Relaxed structures from a DFT study of the gas-phase silylation AlCl3 + SiH2Cl2 → Al(SiHCl2)Cl2 + HCl

They can include metastable forms and fragments. Learned potentials proposed many of the starting structures.

A free molecule (2 Cl, 2 H and 1 Si atoms, singlet), relaxed in ωB97X-D3(BJ):
5
pbc="F F F"
Cl -1.521 -0.816 0.928
Si 0.134 -0.022 0.043
H 0.98 -1.124 -0.45
H 0.829 0.832 1.024
Cl -0.422 1.13 -1.544

The reactants' complex (1 Al, 5 Cl, 2 H and 1 Si atoms, singlet), relaxed in ωB97X-D3(BJ):
9
pbc="F F F"
Al -0.308 1.07 1.429
Cl 0.469 1.184 3.358
Cl -2.371 0.855 1.175
Cl 0.678 2.128 -0.105
Cl 0.088 -2.776 -2.023
Si 0.307 -0.891 -1.309
H -0.905 -0.105 -1.554
H 1.586 -0.334 -1.76
Cl 0.454 -1.131 0.789
